Relaxed structures: Mg2Pt5Cu

In Mg2Pt5Cu, every Mg atom was replaced by Zn or Ag. Each began in the structure of Mg2Pt5Cu, and the atoms and the lattice relaxed within its symmetry.

Mg2Pt5Cu (I4/mmm), relaxed in rVV10 (VASP):
{"group": "I4/mmm", "cell": {"a": 5.686, "c": 7.767}, "sites": [["Cu", "2b", 0, 0, 0.5], ["Mg", "4c", 0, 0.5, 0], ["Pt", "2a", 0, 0, 0], ["Pt", "8f", 0.25, 0.25, 0.25]]}

Mg2Pt5Cu (I4/mmm), relaxed in r2SCAN+SOC (our DFT code):
{"group": "I4/mmm", "cell": {"a": 5.562, "c": 7.645}, "sites": [["Cu", "2b", 0, 0, 0.5], ["Mg", "4c", 0, 0.5, 0], ["Pt", "2a", 0, 0, 0], ["Pt", "8f", 0.25, 0.25, 0.25]]}

Zn2Pt5Cu (I4/mmm), relaxed in PBEsol (our DFT code):
{"group": "I4/mmm", "cell": {"a": 5.517, "c": 7.436}, "sites": [["Cu", "2b", 0, 0, 0.5], ["Pt", "2a", 0, 0, 0], ["Pt", "8f", 0.25, 0.25, 0.25], ["Zn", "4c", 0, 0.5, 0]]}

Zn2Pt5Cu (I4/mmm), relaxed in rVV10 (VASP):
{"group": "I4/mmm", "cell": {"a": 5.669, "c": 7.617}, "sites": [["Cu", "2b", 0, 0, 0.5], ["Pt", "2a", 0, 0, 0], ["Pt", "8f", 0.25, 0.25, 0.25], ["Zn", "4c", 0, 0.5, 0]]}

Zn2Pt5Cu (I4/mmm), relaxed in r2SCAN+SOC (our DFT code):
{"group": "I4/mmm", "cell": {"a": 5.538, "c": 7.484}, "sites": [["Cu", "2b", 0, 0, 0.5], ["Pt", "2a", 0, 0, 0], ["Pt", "8f", 0.25, 0.25, 0.25], ["Zn", "4c", 0, 0.5, 0]]}

Ag2Pt5Cu (I4/mmm), relaxed in PBEsol (our DFT code):
{"group": "I4/mmm", "cell": {"a": 5.5, "c": 7.906}, "sites": [["Ag", "4c", 0, 0.5, 0], ["Cu", "2b", 0, 0, 0.5], ["Pt", "2a", 0, 0, 0], ["Pt", "8f", 0.25, 0.25, 0.25]]}

Ag2Pt5Cu (I4/mmm), relaxed in rVV10 (VASP):
{"group": "I4/mmm", "cell": {"a": 5.644, "c": 8.147}, "sites": [["Ag", "4c", 0, 0.5, 0], ["Cu", "2b", 0, 0, 0.5], ["Pt", "2a", 0, 0, 0], ["Pt", "8f", 0.25, 0.25, 0.25]]}

Ag2Pt5Cu (I4/mmm), relaxed in r2SCAN+SOC (our DFT code):
{"group": "I4/mmm", "cell": {"a": 5.526, "c": 7.994}, "sites": [["Ag", "4c", 0, 0.5, 0], ["Cu", "2b", 0, 0, 0.5], ["Pt", "2a", 0, 0, 0], ["Pt", "8f", 0.25, 0.25, 0.25]]}

Zn2Pt5Cu (I4/mmm), held on the lattice of Mg2Pt5Cu, relaxed in r2SCAN (our DFT code):
{"group": "I4/mmm", "cell": {"a": 5.572, "c": 7.637}, "sites": [["Cu", "2b", 0, 0, 0.5], ["Pt", "2a", 0, 0, 0], ["Pt", "8f", 0.25, 0.25, 0.25], ["Zn", "4c", 0, 0.5, 0]]}

Zn2Pt5Cu (I4/mmm), held on the lattice of Mg2Pt5Cu, relaxed in PBEsol (our DFT code):
{"group": "I4/mmm", "cell": {"a": 5.541, "c": 7.62}, "sites": [["Cu", "2b", 0, 0, 0.5], ["Pt", "2a", 0, 0, 0], ["Pt", "8f", 0.25, 0.25, 0.25], ["Zn", "4c", 0, 0.5, 0]]}

Zn2Pt5Cu (I4/mmm), held on the lattice of Mg2Pt5Cu, relaxed in rVV10 (VASP):
{"group": "I4/mmm", "cell": {"a": 5.686, "c": 7.767}, "sites": [["Cu", "2b", 0, 0, 0.5], ["Pt", "2a", 0, 0, 0], ["Pt", "8f", 0.25, 0.25, 0.25], ["Zn", "4c", 0, 0.5, 0]]}

Zn2Pt5Cu (I4/mmm), held on the lattice of Mg2Pt5Cu, relaxed in r2SCAN+SOC (our DFT code):
{"group": "I4/mmm", "cell": {"a": 5.562, "c": 7.644}, "sites": [["Cu", "2b", 0, 0, 0.5], ["Pt", "2a", 0, 0, 0], ["Pt", "8f", 0.25, 0.25, 0.25], ["Zn", "4c", 0, 0.5, 0]]}
